Relaxed surfaces of ZrW2O8 (P213)

Miller indices refer to the conventional cell with roughly a = 9.2 Å. A slab's termination, or an adsorbate's site, needn't be the most stable one. Unless it was free, the lattice is the bulk crystal's, which may come from another functional.

A (100) slab (32 O, 8 W and 4 Zr atoms), relaxed in r2SCAN with the first 18 atoms held:
44
Lattice="9.2095 0 0 0 9.2095 0 0 0 25.0235" pbc="T T F"
O 1.731 0.407 10.703
O 6.293 8.878 10.729
O 4.273 1.783 10.823
O 8.803 7.401 10.78
W 5.989 1.384 11.127
W 0.841 8.368 11.67
O 6.414 6.336 12.105
O 1.783 2.916 12.18
O 4.457 4.457 12.364
O 9.062 0.148 12.659
O 6.387 1.689 12.843
O 1.809 7.478 12.919
W 5.446 5.446 13.353
W 1.384 3.22 13.896
O 8.878 2.822 14.2
O 4.198 6.414 14.243
O 6.336 4.198 14.32
O 1.689 4.936 14.294
O 7.541 2.965 7.451
O 0.322 4.798 7.639
O 2.861 6.401 7.719
W 8.498 3.819 8.58
W 3.244 5.98 9.317
O 0.542 2.707 9.463
O 7.52 5.133 9.525
O 3.008 4.159 9.585
O 4.982 6.527 9.564
O 7.005 2.399 10.177
Zr 2.272 2.42 10.335
Zr 6.858 6.816 10.28
O 2.209 6.912 10.393
O 6.814 6.903 14.63
Zr 6.876 2.185 14.688
Zr 2.254 6.998 14.744
O 2.4 2.205 14.847
O 7.613 0.445 15.439
O 0.377 7.287 15.459
O 2.915 8.682 15.499
O 5.146 1.898 15.561
W 7.849 7.834 15.706
W 3.893 0.785 16.444
O 7.466 7.413 17.305
O 4.927 9.017 17.385
O 2.936 1.639 17.572

A (100) slab (32 O, 8 W and 4 Zr atoms), relaxed in r2SCAN with the first 22 atoms held:
44
Lattice="9.2095 0 0 0 9.2095 0 0 0 25.0235" pbc="T T F"
O 7.541 2.965 6.201
O 0.322 4.798 6.389
O 2.861 6.401 6.469
W 8.498 3.819 7.33
W 3.244 5.98 8.067
O 0.542 2.707 8.213
O 3.008 4.159 8.335
O 7.52 5.133 8.275
O 4.982 6.527 8.314
O 7.005 2.399 8.927
Zr 6.858 6.816 9.03
Zr 2.272 2.42 9.085
O 2.209 6.912 9.143
O 1.731 0.407 9.453
O 8.803 7.401 9.53
O 6.293 8.878 9.479
O 4.273 1.783 9.573
W 5.989 1.384 9.877
W 0.841 8.368 10.42
O 1.783 2.916 10.93
O 6.414 6.336 10.855
O 4.457 4.457 11.114
O 9.081 0.142 11.441
O 6.368 1.569 11.639
O 1.886 7.521 11.679
W 5.501 5.365 12.155
W 1.485 3.154 12.727
O 6.434 4.069 12.993
O 9.005 2.771 13.207
O 1.832 4.829 13.227
O 4.26 6.208 13.163
Zr 6.978 2.069 13.449
O 6.889 6.743 13.392
Zr 2.337 6.951 13.489
O 2.56 2.095 13.55
O 7.671 0.291 14.161
O 0.46 7.186 14.222
O 3.045 8.597 14.278
O 5.288 1.829 14.403
W 7.921 7.697 14.458
W 4.001 0.713 15.239
O 7.532 7.306 16.062
O 4.99 8.96 16.239
O 2.994 1.582 16.31

A (100) slab with OH added as an adsorbate (1 H, 33 O, 8 W and 4 Zr atoms, net moment 1 μB), relaxed in r2SCAN with the first 22 atoms held:
46
Lattice="9.2095 0 0 0 9.2095 0 0 0 25.0235" pbc="T T F"
O 7.541 2.965 6.201
O 0.322 4.798 6.389
O 2.861 6.401 6.469
W 8.498 3.819 7.33
W 3.244 5.98 8.067
O 0.542 2.707 8.213
O 3.008 4.159 8.335
O 7.52 5.133 8.275
O 4.982 6.527 8.314
O 7.005 2.399 8.927
Zr 6.858 6.816 9.03
Zr 2.272 2.42 9.085
O 2.209 6.912 9.143
O 1.731 0.407 9.453
O 8.803 7.401 9.53
O 6.293 8.878 9.479
O 4.273 1.783 9.573
W 5.989 1.384 9.877
W 0.841 8.368 10.42
O 1.783 2.916 10.93
O 6.414 6.336 10.855
O 4.457 4.457 11.114
O 9.013 0.204 11.32
O 6.326 1.637 11.65
O 1.777 7.609 11.784
W 5.463 5.41 12.132
W 1.46 3.319 12.684
O 1.723 5.042 12.988
O 6.353 4.145 13.092
O 4.258 6.341 13.063
O 8.969 2.926 13.189
Zr 7.043 2.221 13.371
O 6.931 6.819 13.365
O 2.543 2.439 13.666
Zr 2.36 6.988 13.699
O 7.768 0.44 14.064
O 3.352 8.786 14.136
O 0.304 7.501 14.152
W 7.785 7.866 14.464
O 5.448 1.781 14.571
W 4.609 0.289 15.224
O 5.948 8.319 15.429
O 2.476 6.36 15.516
O 7.999 7.211 16.193
H 2.197 6.149 16.406
O 3.932 0.625 16.749

A (111) slab (64 O, 16 W and 8 Zr atoms), relaxed in r2SCAN+rVV10 with the first 39 atoms held:
88
Lattice="12.9901 0 0 6.495 11.2497 0 0 0 27.4231" pbc="T T F"
O 12.934 5.726 11.585
O 14.554 8.338 11.585
O 11.482 8.435 11.585
O 14.811 3.617 12.183
O 8.717 7.864 12.183
O 15.442 11.018 12.183
O 7.454 2.277 12.29
O 4.74 3.655 12.29
O 7.291 5.317 12.29
O 11.996 3.241 12.803
O 17.175 8.769 12.803
O 9.799 10.49 12.803
W 8.454 1.131 13.227
W 3.248 3.363 13.227
W 7.784 6.756 13.227
O 12.99 7.5 13.597
O 3.248 1.728 13.805
O 9.87 1.948 13.805
O 6.368 7.573 13.805
O 7.52 0.516 14.62
W 11.806 3.066 14.595
O 3.182 4.479 14.62
O 8.783 6.255 14.62
W 17.422 8.691 14.595
W 9.743 10.742 14.595
O 6.495 3.75 14.814
O 13.206 3.875 15.167
O 9.743 9.125 15.167
O 16.021 9.5 15.167
O 1.683 0.111 15.266
O 12.052 1.402 15.266
W 12.99 7.5 15.332
O 5.749 9.737 15.266
O 4.756 0.143 15.357
O 10.488 4.047 15.357
O 4.241 7.06 15.357
O 14.417 6.6 15.919
O 11.498 6.714 15.919
O 13.056 9.185 15.919
O 4.225 1.269 7.676
O 9.779 3.025 7.676
O 5.481 6.956 7.676
O 0 0 8.349
W 4.25 1.231 9.378
W 9.799 3.065 9.378
W 5.436 6.954 9.378
O 12.99 7.5 9.498
W 0 0 10.042
O 9.832 1.43 9.952
O 2.818 2.02 9.952
O 5.71 2.176 9.998
O 8.25 3.856 9.998
O 11.364 3.91 9.965
O 5.525 5.217 9.998
O 6.836 7.799 9.952
O 16.912 7.886 9.965
O 10.694 10.703 9.965
O 13.051 1.713 10.623
O 7.948 10.341 10.623
O 17.971 10.446 10.623
Zr 6.495 3.75 10.991
Zr 12.942 3.691 11.166
W 12.99 7.5 11.197
Zr 9.716 9.446 11.166
Zr 16.313 9.362 11.166
Zr 16.171 5.625 16.394
Zr 9.776 5.683 16.394
Zr 13.023 11.192 16.394
W 6.495 3.75 16.516
Zr 0 0 16.6
O 6.477 1.994 16.992
O 4.983 4.643 16.992
O 8.025 4.613 16.992
O 13.272 1.847 17.54
O 14.896 4.484 17.463
O 9.425 7.357 17.463
O 7.953 10.082 17.54
O 17.745 10.571 17.54
O 14.649 10.659 17.463
O 11.784 4.505 17.606
O 16.187 7.952 17.606
O 11 10.042 17.606
W 13.298 3.642 17.979
W 9.494 9.162 17.979
W 16.177 9.696 17.979
O 13.385 3.649 19.672
O 9.457 9.084 19.672
O 16.128 9.767 19.672

A (110) slab (64 O, 16 W and 8 Zr atoms), relaxed in r2SCAN+rVV10 with the first 54 atoms held:
88
Lattice="9.1854 0 0 0 12.9901 0 0 0 31.492" pbc="T T F"
O 6.401 8.003 11.812
O 6.322 4.931 11.868
W 5.43 6.495 12.059
O 2.784 0.938 12.383
O 1.687 5.47 12.367
O 7.377 2.31 12.614
O 6.28 10.768 12.63
W 0.837 9.743 12.938
O 1.729 11.307 13.129
O 1.809 8.235 13.185
O 4.189 6.551 13.376
O 6.799 6.495 13.995
Zr 2.312 0 14.144
O 6.979 0.127 14.122
O 0.403 0.746 14.066
W 8.348 2.063 14.122
O 0.153 3.464 14.122
Zr 2.281 6.473 14.122
W 5.978 11.701 14.122
O 4.262 12.194 14.188
O 9.032 9.743 14.339
O 0.33 6.429 14.918
O 2.905 1.755 15.148
O 2.812 4.674 15.082
W 7.8 6.495 15.411
O 6.373 10.702 15.549
O 7.456 2.254 15.686
O 2.863 7.489 15.806
O 1.78 12.031 15.943
W 3.208 3.248 16.081
O 7.498 7.988 16.345
O 7.405 5.068 16.41
O 4.923 3.313 16.574
O 4.44 0 17.154
Zr 6.905 9.743 17.348
O 8.855 10.538 17.304
Zr 6.873 3.27 17.37
O 4.746 6.279 17.37
W 3.755 7.679 17.37
O 4.996 8.997 17.426
O 2.386 9.615 17.37
W 1.385 11.032 17.37
O 2.206 3.248 17.497
O 8.782 3.191 18.116
O 6.401 1.508 18.307
O 6.322 11.426 18.364
W 5.43 0 18.554
O 2.784 7.433 18.878
O 1.687 11.965 18.862
O 6.28 4.273 19.125
O 7.377 8.805 19.109
W 0.837 3.248 19.433
O 1.729 4.812 19.624
O 1.809 1.74 19.68
O 6.407 12.575 8.008
O 2.769 1.032 9.372
O 1.72 5.452 9.519
W 6.446 12.595 9.703
O 5.622 10.749 9.919
O 7.083 1.356 9.981
O 7.873 11.681 10.392
O 8.712 4.043 10.633
O 4.877 2.789 10.654
O 4.447 6.492 10.668
O 4.9 0.145 10.76
W 3.574 1.474 10.801
Zr 6.875 3.135 10.904
W 1.281 4.53 10.876
O 2.292 3.072 10.956
Zr 6.932 9.868 10.968
O 8.991 9.555 11.49
O 4.398 0.188 20.002
O 6.885 6.671 20.536
Zr 2.339 12.865 20.524
W 5.874 5.212 20.616
Zr 2.282 6.608 20.588
W 8.167 8.269 20.691
O 0.307 9.598 20.732
O 9.039 3.25 20.824
O 0.285 6.953 20.838
O 4.119 5.7 20.859
O 3.28 11.051 21.1
O 2.49 8.386 21.511
O 1.029 11.984 21.573
W 1.853 10.137 21.789
O 6.313 4.29 21.973
O 7.362 8.71 22.12
O 1.814 10.158 23.484

A (111) slab (96 O, 24 W and 12 Zr atoms), relaxed in r2SCAN+rVV10 with the first 60 atoms held:
132
Lattice="12.9901 0 0 6.495 11.2497 0 0 0 32.7262" pbc="T T F"
O 11.996 3.241 12.803
O 17.175 8.769 12.803
O 9.799 10.49 12.803
W 8.454 1.131 13.227
W 3.248 3.363 13.227
W 7.784 6.756 13.227
O 12.99 7.5 13.597
O 3.248 1.728 13.805
O 9.87 1.948 13.805
O 6.368 7.573 13.805
O 7.52 0.516 14.62
W 11.806 3.066 14.595
O 3.182 4.479 14.62
O 8.783 6.255 14.62
W 17.422 8.691 14.595
W 9.743 10.742 14.595
O 6.495 3.75 14.814
O 13.206 3.875 15.167
O 9.743 9.125 15.167
O 16.021 9.5 15.167
O 1.683 0.111 15.266
O 12.052 1.402 15.266
W 12.99 7.5 15.332
O 5.749 9.737 15.266
O 4.756 0.143 15.357
O 10.488 4.047 15.357
O 4.241 7.06 15.357
O 14.417 6.6 15.919
O 11.498 6.714 15.919
O 13.056 9.185 15.919
Zr 0 0 16.432
Zr 16.215 5.612 16.395
Zr 9.743 5.65 16.395
Zr 13.012 11.237 16.395
W 6.495 3.75 16.529
O 6.439 1.976 16.889
O 8.059 4.588 16.889
O 4.987 4.685 16.889
O 15.212 4.114 17.486
O 8.947 7.268 17.486
O 14.811 11.117 17.486
O 13.786 1.567 17.593
O 7.454 9.777 17.593
O 17.73 11.155 17.593
O 10.68 5.019 18.106
O 16.294 6.74 18.106
O 11.996 10.741 18.106
W 14.279 3.006 18.53
W 8.454 8.631 18.53
W 16.238 10.863 18.53
O 6.495 3.75 18.9
O 12.863 3.823 19.108
O 16.238 9.228 19.108
O 9.87 9.448 19.108
O 9.677 0.729 19.923
O 2.288 2.505 19.923
W 10.927 4.941 19.899
W 16.238 6.992 19.899
O 7.52 8.016 19.923
W 11.806 10.566 19.899
O 4.147 1.308 7.74
O 9.784 2.937 7.74
O 5.554 7.004 7.74
O 0 0 8.292
O 12.99 7.5 9.049
W 4.236 1.261 9.44
W 9.78 3.038 9.44
W 5.469 6.95 9.44
W 0 0 9.984
O 5.724 2.182 10.016
O 8.239 3.866 10.016
O 11.335 3.899 10.016
O 5.523 5.202 10.016
O 16.936 7.867 10.016
O 10.699 10.734 10.016
O 9.792 1.423 10.075
O 2.831 2.058 10.075
O 6.862 7.769 10.075
O 13.06 1.713 10.565
O 7.943 10.333 10.565
O 17.967 10.454 10.565
W 12.99 7.5 10.739
Zr 6.495 3.75 11.03
Zr 12.97 3.674 11.147
Zr 9.687 9.43 11.147
Zr 16.313 9.395 11.147
O 13.187 5.739 11.16
O 11.367 8.21 11.16
O 14.416 8.55 11.16
O 14.783 3.654 12.213
O 8.763 7.869 12.213
O 15.424 10.976 12.213
O 7.45 2.271 12.311
O 4.737 3.662 12.311
O 7.298 5.317 12.311
O 0 0 20.084
O 3.923 0.303 20.494
O 10.766 3.245 20.494
O 12.285 5.979 20.492
O 4.796 7.701 20.494
O 14.66 7.65 20.492
O 12.025 8.871 20.492
O 6.668 0.112 20.638
W 6.495 3.75 20.596
O 3.258 5.419 20.638
O 9.559 5.719 20.638
O 5.01 2.896 21.069
O 7.977 2.891 21.069
O 6.498 5.463 21.069
W 0 0 21.787
Zr 3.392 1.841 21.767
Zr 9.7 2.017 21.767
Zr 6.393 7.392 21.767
Zr 12.99 7.5 21.798
O 1.549 0.834 22.271
O 11.493 0.924 22.271
O 6.443 9.491 22.271
O 8.289 0.839 22.729
O 3.077 3.652 22.729
O 14.542 6.356 22.745
O 11.224 6.728 22.745
O 8.119 6.759 22.729
O 13.205 9.415 22.745
O 5.068 0.822 22.811
O 9.744 3.978 22.811
O 4.673 6.45 22.811
W 16.119 5.476 23.113
W 9.673 5.802 23.113
W 13.179 11.221 23.113
O 16.095 5.432 24.804
O 9.646 5.845 24.804
O 13.229 11.223 24.804

A (110) slab (96 O, 24 W and 12 Zr atoms), relaxed in r2SCAN+rVV10 with the first 56 atoms held:
132
Lattice="9.1854 0 0 0 12.9901 0 0 0 37.9871" pbc="T T F"
O 0.33 6.429 14.918
O 2.905 1.755 15.148
O 2.812 4.674 15.082
W 7.8 6.495 15.411
O 6.373 10.702 15.549
O 7.456 2.254 15.686
O 2.863 7.489 15.806
O 1.78 12.031 15.943
W 3.208 3.248 16.081
O 7.498 7.988 16.345
O 7.405 5.068 16.41
O 4.923 3.313 16.574
O 4.44 0 17.154
Zr 6.905 9.743 17.348
O 8.855 10.538 17.304
Zr 6.873 3.27 17.37
O 4.746 6.279 17.37
W 3.755 7.679 17.37
O 4.996 8.997 17.426
O 2.386 9.615 17.37
W 1.385 11.032 17.37
O 2.206 3.248 17.497
O 8.782 3.191 18.116
O 6.401 1.508 18.307
O 6.322 11.426 18.364
W 5.43 0 18.554
O 2.784 7.433 18.878
O 1.687 11.965 18.862
O 6.28 4.273 19.125
O 7.377 8.805 19.109
W 0.837 3.248 19.433
O 1.729 4.812 19.624
O 1.809 1.74 19.68
O 4.189 0.056 19.872
O 6.799 0 20.49
W 5.978 5.206 20.617
Zr 2.312 6.495 20.639
O 6.979 6.622 20.617
O 0.403 7.241 20.561
W 8.348 8.558 20.617
O 0.153 9.959 20.617
Zr 2.281 12.968 20.617
O 4.262 5.699 20.683
O 9.032 3.248 20.834
O 0.33 12.924 21.413
O 2.905 8.25 21.643
O 2.812 11.169 21.577
W 7.8 0 21.906
O 6.373 4.207 22.044
O 7.456 8.749 22.181
O 2.863 0.994 22.301
O 1.78 5.536 22.438
W 3.208 9.743 22.576
O 7.498 1.493 22.84
O 7.405 11.563 22.905
O 4.923 9.808 23.069
O 7.319 12.528 8.231
O 2.558 1.278 9.402
O 1.867 4.952 9.66
W 6.748 12.673 9.82
O 6.105 10.795 9.921
O 7.1 1.522 10.047
O 4.895 0.169 10.264
O 4.377 6.95 10.585
W 3.595 1.406 10.739
O 4.776 2.812 10.678
O 8.703 3.911 10.857
Zr 6.769 3.219 11.008
W 1.282 4.316 11.118
O 0.124 9.614 11.077
O 7.93 12.064 11.086
Zr 7.18 10.087 11.32
O 2.254 2.876 11.509
O 6.183 5.157 11.567
O 6.531 8.169 11.738
W 5.397 6.744 11.921
O 3.039 0.585 12.313
O 1.575 5.56 12.416
W 0.753 9.776 12.741
O 5.849 10.831 12.714
O 7.008 2.377 12.775
O 1.713 11.249 13.085
O 4.166 6.724 13.286
O 1.637 8.324 13.289
O 8.391 9.937 13.536
O 0.354 0.772 13.967
O 0.008 3.457 13.962
O 6.813 6.502 13.984
Zr 2.271 0.034 14.072
O 6.911 0.147 14.12
W 8.236 2.04 14.089
Zr 2.299 6.478 14.086
W 5.844 11.761 14.23
O 4.163 12.244 14.492
O 8.755 3.993 23.495
W 1.252 4.477 23.757
W 3.643 1.207 23.898
O 2.318 3.101 23.868
Zr 6.864 3.213 23.916
Zr 6.892 9.76 23.902
O 4.947 2.476 24.02
O 2.22 9.735 24.003
O 4.601 12.78 24.025
O 3.798 6.301 24.451
O 6.23 7.913 24.698
O 8.758 9.514 24.701
O 6.305 4.989 24.902
O 2.415 0.871 25.212
W 5.346 6.462 25.246
O 1.257 5.407 25.273
O 6.168 10.678 25.571
O 7.632 2.662 25.674
W 0.804 9.494 26.066
O 1.938 8.069 26.249
O 1.59 11.081 26.42
O 6.847 0.372 26.478
Zr 2.588 6.151 26.668
O 3.337 4.174 26.901
O 4.716 6.623 26.91
W 5.875 11.921 26.869
Zr 2.176 0.029 26.979
O 4.111 12.327 27.13
W 8.187 1.841 27.248
O 0.184 0.436 27.309
O 8.97 9.287 27.402
O 0.302 3.079 27.724
O 2.507 1.726 27.94
O 1.512 5.443 28.066
W 2.155 3.565 28.167
O 6.46 11.285 28.327
O 7.15 1.969 28.585
O 2.726 3.71 29.756

A (221) slab (128 O, 32 W and 16 Zr atoms), relaxed in r2SCAN+rVV10 with the first 119 atoms held:
176
Lattice="12.9901 0 0 6.495 19.4851 0 0 0 32.1153" pbc="T T F"
W 8.454 5.636 11.939
O 3.304 3.701 12.046
O 2.222 1.006 12.163
W 12.99 12.337 12.231
Zr 13.012 16.223 12.237
O 12.934 18.271 12.171
O 9.87 6.58 12.273
O 13.056 14.119 12.337
Zr 6.495 16.245 12.269
O 4.241 11.921 12.375
O 10.68 2.045 12.514
W 11.806 7.871 12.729
O 6.495 8.588 12.753
O 14.417 11.631 13.041
O 11.498 11.741 13.01
O 7.291 18.069 12.96
O 13.206 8.804 13.059
O 10.488 9.022 13.195
O 14.811 16.404 13.319
O 7.52 5.423 13.447
O 17.73 16.47 13.412
W 1.289 0.223 13.47
O 6.495 1.04 13.624
W 3.248 4.432 13.702
O 12.863 1.167 13.803
O 12.052 6.452 13.827
Zr 9.743 10.847 13.758
Zr 16.215 10.81 13.768
O 7.454 15.144 13.787
O 11.996 16.211 14.019
O 14.673 5.209 14.178
W 10.927 2.458 14.26
O 4.756 5.265 14.258
W 6.495 9.055 14.404
O 8.947 12.701 14.367
W 16.238 16.444 14.393
O 8.059 9.959 14.521
O 4.987 10.053 14.495
O 9.526 3.392 14.59
O 12.244 3.647 14.62
O 3.248 3.031 14.692
O 2.288 0.12 14.947
W 8.454 14.296 15.001
O 16.294 12.361 15.108
O 6.439 7.446 15.232
O 15.212 9.666 15.225
W 6.495 1.512 15.293
Zr 6.517 5.398 15.299
Zr 12.99 5.42 15.33
O 9.87 15.24 15.334
O 10.736 1.096 15.437
O 6.561 3.294 15.399
O 16.238 15.028 15.394
O 16.172 17.897 15.43
O 10.68 10.705 15.576
W 11.806 16.531 15.791
O 6.495 17.248 15.815
O 13.786 7.244 16.022
O 7.922 0.806 16.103
O 5.002 0.916 16.072
O 13.206 17.464 16.121
O 10.488 17.682 16.257
O 8.316 5.579 16.381
O 11.235 5.645 16.474
W 14.279 8.883 16.531
O 7.52 14.083 16.509
O 6.495 9.7 16.685
Zr 3.248 0.022 16.82
O 13.949 4.319 16.849
W 16.238 13.092 16.763
Zr 16.215 19.47 16.83
O 12.863 9.827 16.865
O 12.052 15.112 16.889
O 5.501 5.386 17.08
O 14.673 13.869 17.24
W 10.927 11.118 17.322
O 4.756 13.925 17.32
O 2.452 1.875 17.429
W 9.743 5.619 17.455
W 6.495 17.715 17.465
O 8.059 18.619 17.583
O 17.977 18.713 17.557
O 9.526 12.052 17.652
O 12.244 12.307 17.682
O 16.238 11.691 17.754
O 15.278 8.781 18.008
W 1.958 3.471 18.062
O 9.799 1.536 18.169
O 6.439 16.106 18.294
O 15.212 18.326 18.287
O 3.375 4.415 18.396
W 6.495 10.172 18.354
Zr 6.517 14.058 18.361
Zr 12.99 14.08 18.392
O 9.743 4.203 18.456
O 9.677 7.072 18.492
O 10.736 9.756 18.499
O 6.561 11.954 18.461
O 10.68 19.365 18.638
W 5.311 5.706 18.853
O 12.99 6.423 18.877
O 5.002 9.576 19.134
O 13.786 15.904 19.084
O 6.711 6.639 19.183
O 7.922 9.466 19.165
O 3.993 6.857 19.319
O 8.316 14.239 19.443
O 11.235 14.305 19.536
O 14.015 3.258 19.57
W 14.279 17.543 19.593
W 9.743 2.267 19.825
Zr 9.72 8.645 19.892
Zr 3.248 8.682 19.881
O 13.949 12.979 19.911
O 12.863 18.487 19.927
O 5.557 4.287 19.95
O 8.178 3.044 20.302
W 4.432 0.293 20.383
O 11.251 3.1 20.381
O 13.372 3.048 7.751
O 17.324 17.739 8.249
O 12.7 0.292 9.037
O 2.051 1.301 9.217
W 13.283 2.208 9.214
O 9.68 14.648 9.193
O 17.226 12.94 9.647
W 17.918 18.603 9.585
O 13.011 19.178 9.613
O 11.497 2.499 9.761
O 10.105 0.149 10.242
O 1.123 3.183 10.516
O 12.993 11.887 10.592
Zr 2.965 2.125 10.705
Zr 9.779 2.216 10.785
O 7.479 6.454 10.8
W 9.77 15.139 10.822
O 18.55 17.453 10.831
O 4.86 1.316 11.059
O 11.986 7.534 11.052
O 11.383 16.062 11.098
W 6.416 0.34 11.175
O 7.883 1.394 11.215
O 9.016 4.016 11.151
O 8.259 16.106 11.244
W 17.241 13.431 11.279
O 15.81 14.369 11.572
O 5.714 14.515 11.581
O 9.769 13.714 11.811
O 16.959 13.234 19.956
W 9.79 13.51 20.32
O 9.848 11.744 20.375
W 12.962 7.003 20.494
O 15.749 10.496 20.47
W 15.555 12.382 20.584
O 11.542 8.114 20.694
O 9.749 0.887 20.817
O 3.156 1.537 20.845
O 14.56 7.803 20.783
O 5.817 1.419 20.886
O 15.254 17.408 20.996
O 8.492 7.814 21.244
Zr 13.064 3.482 21.317
Zr 6.376 3.322 21.414
O 5.407 7.804 21.421
O 12.671 5.588 21.54
O 10.548 18.519 21.453
O 9.712 14.052 21.933
O 6.912 5.255 22.036
W 6.922 7.106 22.008
O 0.91 1.97 22.064
O 1.924 4.26 22.113
O 4.566 3.235 22.335
O 15.51 12.7 22.252
W 2.778 2.691 22.43
O 7.023 7.557 23.64
O 2.733 2.245 24.064

A (210) slab (96 O, 24 W and 12 Zr atoms), relaxed in r2SCAN+rVV10 with the first 70 atoms held:
132
Lattice="9.1854 0 0 0 20.5391 0 0 0 29.6628" pbc="T T F"
O 1.687 0.609 11.815
W 5.43 1.679 11.847
Zr 6.873 5.156 11.758
Zr 2.312 15.397 11.772
O 6.979 15.525 11.791
O 2.206 5.095 11.871
O 0.403 16.13 11.933
O 6.401 3.188 12.09
O 7.498 9.956 12.277
O 8.782 4.846 12.44
O 6.373 12.782 12.38
W 8.348 17.362 12.403
O 4.746 8.01 12.709
O 0.153 18.69 12.846
O 4.189 1.316 13.115
W 3.755 9.339 13.152
O 1.78 13.918 13.175
O 2.905 16.745 13.278
O 1.809 2.974 13.465
O 4.996 10.571 13.622
O 6.799 1.067 13.684
W 0.837 4.482 13.708
O 6.28 5.552 13.74
Zr 2.281 1.006 13.797
O 2.386 11.176 13.764
Zr 6.905 11.303 13.783
O 7.456 17.048 13.947
O 8.855 12.072 13.994
O 2.812 19.535 14.139
W 1.385 12.519 14.212
O 1.729 5.906 14.383
O 0.33 0.713 14.538
O 2.784 8.628 14.505
O 4.44 14.446 14.626
W 3.208 17.866 14.635
W 7.8 0.619 15.027
O 9.032 4.039 15.037
O 4.923 17.772 15.124
O 7.377 9.857 15.158
O 6.322 12.579 15.28
W 5.978 5.966 15.451
O 7.405 19.489 15.524
O 2.863 1.437 15.716
O 4.262 6.413 15.669
Zr 2.312 7.182 15.879
O 6.979 7.309 15.899
O 1.687 12.933 15.923
Zr 6.873 17.479 15.865
O 0.403 7.914 16.041
W 5.43 14.003 15.955
O 2.206 17.418 15.979
O 6.401 15.512 16.198
O 7.498 1.74 16.385
O 6.373 4.567 16.488
W 8.348 9.146 16.511
O 8.782 17.169 16.548
O 4.746 20.334 16.817
O 0.153 10.475 16.954
O 4.189 13.64 17.223
W 3.755 1.123 17.26
O 1.78 5.703 17.282
O 2.905 8.529 17.386
O 1.809 15.297 17.573
O 4.996 2.356 17.73
O 6.799 13.391 17.792
W 0.837 16.806 17.816
O 6.28 17.876 17.847
O 2.386 2.96 17.872
Zr 6.905 3.088 17.891
Zr 2.281 13.329 17.905
O 3.482 17.187 7.686
O 9.146 12.63 8.484
O 2.337 10.951 8.857
O 5.38 18.986 9.049
O 1.856 1.333 9.084
O 2.856 4.843 9.2
W 4.018 17.541 9.262
W 1.234 12.318 9.564
O 5.233 16.367 9.623
O 9.041 19.962 9.62
O 6.237 13.659 9.724
O 6.228 9.215 9.831
O 2.814 19.328 9.79
Zr 7.034 19.513 9.848
O 9.085 8.791 9.952
Zr 1.836 9.394 10.015
W 1.557 0.006 10.101
O 2.654 7.49 10.127
O 1.788 13.844 10.324
O 2.736 16.795 10.421
O 4.463 2.108 10.518
W 3.205 5.761 10.582
O 0.673 11.154 10.807
O 5.021 5.492 10.928
W 7.512 8.83 10.878
O 6.448 0.339 11.128
O 7.285 18.061 11.083
W 5.924 14.204 11.314
O 7.349 7.095 11.356
O 2.884 9.754 11.618
O 4.156 14.567 11.62
O 8.749 3.918 18.043
O 7.476 8.731 18.045
W 1.331 4.281 18.349
O 2.756 11.39 18.306
O 1.855 18.146 18.535
O 2.692 0.425 18.579
O 0.429 12.993 18.735
W 2.919 9.655 18.785
O 5.266 7.331 18.856
W 7.798 12.724 19.081
O 9.055 16.377 19.145
O 7.328 1.69 19.241
O 6.381 4.641 19.339
O 7.246 10.995 19.536
Zr 6.428 9.091 19.647
W 6.149 18.479 19.562
O 4.492 9.694 19.711
O 1.635 9.271 19.832
Zr 2.442 19.511 19.815
O 1.644 4.826 19.939
O 7.406 19.696 19.873
O 0.64 2.118 20.039
O 4.448 19.062 20.043
W 5.827 6.167 20.099
W 8.611 0.944 20.401
O 7.449 13.642 20.463
O 6.449 17.152 20.579
O 0.787 20.039 20.613
O 6.929 7.534 20.806
O 4.553 5.855 21.178
O 8.074 1.298 21.977
